Relaxed structures: Fm-3m TiC(100) on Im-3m V(100)

1 cell of TiC(100) on 1 of V(100), with [01-1] along [001]; the film is strained by −2.6% and −2.6% in the plane and +1.4% along its normal. The learned potential PET-MAD placed the film on the substrate, for up to three pairs of terminations. DFT then relaxed up to 6 Å on each side of the interface, with the rest of the substrate held and the rest of the film rigid, and the same atoms of each slab alone.

The interface (6 C, 6 Ti and 8 V atoms), relaxed in r2SCAN+rVV10:
20
Lattice="2.9789 0 0 0 2.9789 0 0 0 38.4" pbc="T T F"
V 1.486 1.482 7.657
V 2.978 2.973 8.993
V 1.489 1.487 10.491
V 0 2.977 12.017
V 1.491 1.49 13.461
V 0.004 0.004 14.978
V 1.495 1.495 16.472
V 0.007 0.008 17.831
C 0.008 0.009 19.826
Ti 1.497 1.498 19.955
C 1.498 1.499 22.046
Ti 0.008 0.009 22.1
C 0.008 0.01 24.244
Ti 1.498 1.499 24.259
Ti 0.008 0.011 26.428
C 1.499 1.498 26.442
C 0.007 0.009 28.62
Ti 1.499 1.501 28.597
Ti 0.008 0.01 30.717
C 1.498 1.499 30.83

The strained slab of Fm-3m TiC(100) alone (6 C and 6 Ti atoms), relaxed in r2SCAN+rVV10:
12
Lattice="2.9789 0 0 0 2.9789 0 0 0 24" pbc="T T F"
C 0.011 0.012 6.504
Ti 1.5 1.502 6.605
Ti 0.011 0.012 8.74
C 1.5 1.502 8.713
C 0.011 0.012 10.9
Ti 1.5 1.501 10.912
Ti 0.01 0.013 13.087
C 1.501 1.5 13.1
C 0.01 0.01 15.278
Ti 1.501 1.502 15.256
Ti 0.011 0.012 17.376
C 1.501 1.501 17.488
